Relaxed point defects in Ti2Co3Fe (R-3m)

Each is one defect in a periodic cell, named by the atoms that it adds and removes. Nearby atoms may have rearranged, and its site needn't be the most stable one. Unless it was free, the lattice is the bulk crystal's, which may come from another functional.

One Ti vacancy (Co24Fe8Ti15, net moment 37.6 μB), relaxed in r2SCAN:
47
Lattice="-4.7827 -2.7613 -7.6951 0 -5.5226 7.6951 -4.7827 2.7613 7.6951" pbc="T T T"
Fe -4.783 -2.761 -7.691
Co -4.783 -4.141 -5.769
Co -5.977 -2.072 -5.769
Co -3.588 -2.072 -5.769
Co -4.783 -6.908 -1.91
Co -8.374 -0.688 -1.91
Co -1.191 -0.688 -1.91
Ti -4.783 -2.761 -0.788
Ti -4.783 -5.464 0.498
Ti -7.123 -1.41 0.498
Ti -2.442 -1.41 0.498
Co -5.978 -3.451 1.908
Co -3.587 -3.451 1.908
Co -4.783 -1.381 1.908
Ti -4.783 -5.723 3.456
Ti -7.347 -1.281 3.456
Ti -2.218 -1.281 3.456
Fe -4.783 -2.761 3.837
Ti -7.153 -4.13 4.299
Ti -2.413 -4.13 4.299
Ti -4.783 -0.025 4.299
Co -5.992 -6.199 5.778
Co -3.573 -6.199 5.778
Co -4.783 -4.137 5.769
Co -8.364 -2.09 5.778
Co -5.974 -2.074 5.769
Co -3.592 -2.074 5.769
Co -1.201 -2.09 5.778
Co -7.155 0.005 5.778
Co -2.411 0.005 5.778
Ti -7.183 -4.147 7.234
Ti -2.383 -4.147 7.234
Ti -4.783 0.01 7.234
Fe -4.783 -5.512 7.694
Fe -7.165 -1.386 7.694
Fe -2.401 -1.386 7.694
Ti -4.783 -2.761 8.171
Co -5.976 -4.831 9.618
Co -3.59 -4.831 9.618
Co -7.171 -2.76 9.618
Co -2.394 -2.76 9.618
Co -5.978 -0.693 9.618
Co -3.587 -0.693 9.618
Ti -4.783 -2.761 11.083
Fe -7.149 -4.128 11.547
Fe -2.416 -4.128 11.547
Fe -4.783 -0.029 11.547

One Fe vacancy (Co24Fe7Ti16, net moment 33.4 μB), relaxed in r2SCAN:
47
Lattice="-4.7827 -2.7613 -7.6951 0 -5.5226 7.6951 -4.7827 2.7613 7.6951" pbc="T T T"
Fe -2.391 -1.381 -3.848
Ti -4.783 -2.761 -3.387
Co -3.592 -4.841 -1.925
Co -2.387 -2.753 -1.925
Co -5.988 -0.69 -1.925
Co -3.578 -0.69 -1.925
Co -4.783 -6.94 -1.842
Co -8.401 -0.672 -1.842
Co -1.164 -0.672 -1.842
Ti -4.783 -2.761 -0.492
Fe -2.391 -4.142 0
Fe -4.783 0 0
Ti -4.783 -5.519 0.491
Ti -7.171 -1.382 0.491
Ti -2.394 -1.382 0.491
Co -2.396 -5.531 1.925
Co -5.978 -3.451 1.916
Co -3.588 -3.451 1.916
Co -1.191 -3.443 1.925
Co -4.783 -1.382 1.916
Co -5.988 0.69 1.925
Co -3.578 0.69 1.925
Ti -4.783 -5.512 3.387
Ti -7.165 -1.386 3.387
Ti -2.4 -1.386 3.387
Fe -4.783 -2.761 3.848
Fe 0 -2.761 3.848
Fe -2.391 1.381 3.848
Ti -7.165 -4.137 4.308
Ti -2.4 -4.137 4.308
Ti -4.783 -0.01 4.308
Co -4.783 -4.141 5.779
Co -5.978 -2.071 5.779
Co -3.588 -2.071 5.779
Co -1.191 -2.079 5.77
Co -2.396 0.008 5.77
Ti -7.171 -4.14 7.204
Ti -2.394 -4.14 7.204
Ti -4.783 -0.003 7.204
Fe -2.391 -1.381 7.695
Ti -4.783 -2.761 8.187
Co -8.401 -4.85 9.537
Co -1.164 -4.85 9.537
Co -4.783 1.417 9.537
Co -2.387 -2.769 9.62
Co -3.592 -0.682 9.62
Ti -4.783 -2.761 11.082

One Co vacancy (Co23Fe8Ti16, net moment 33.9 μB), relaxed in r2SCAN:
47
Lattice="-4.7827 -2.7613 -7.6951 0 -5.5226 7.6951 -4.7827 2.7613 7.6951" pbc="T T T"
Ti -4.817 -2.772 -3.387
Co -3.57 -4.74 -1.963
Co -3.57 -0.783 -1.885
Ti -4.817 -2.75 -0.461
Fe -4.782 -8.271 -0.002
Fe -2.391 -4.075 -0.046
Ti -4.787 -5.507 0.466
Ti -2.391 -1.357 0.457
Ti -7.174 -1.347 0.493
Co -3.585 -7.589 1.933
Co -2.391 -5.523 1.924
Co -5.979 -3.453 1.923
Co -3.585 -3.456 1.915
Co -4.783 -1.381 1.924
Co 0 -1.381 1.924
Ti -4.787 -5.538 3.382
Ti -7.174 -1.404 3.391
Ti -2.391 -1.414 3.355
Fe -4.782 -2.774 3.85
Fe -2.391 1.379 3.849
Fe -7.174 1.314 3.894
Ti -7.174 -4.153 4.323
Ti -2.391 -4.18 4.317
Ti -4.749 -0.011 4.308
Co -5.996 -1.979 5.732
Co -5.973 -6.206 5.773
Co -4.783 -4.142 5.771
Co 0 -4.142 5.771
Co -3.593 -2.078 5.77
Co -1.19 -2.078 5.77
Co -2.391 0 5.771
Co -5.996 1.979 5.811
Ti -7.174 -4.104 7.226
Ti -2.391 -4.131 7.22
Ti -4.749 0.011 7.234
Fe -4.783 -5.51 7.693
Fe -2.391 -1.379 7.693
Ti -4.778 -2.746 8.161
Co -5.981 -4.828 9.628
Co -3.586 -4.831 9.62
Co -1.197 -4.831 9.62
Co -2.391 -2.761 9.619
Co -5.981 -0.695 9.61
Co -3.586 -0.692 9.618
Ti -4.778 -2.777 11.077
Fe -4.783 -0.013 11.545
Co -3.593 -3.444 13.468
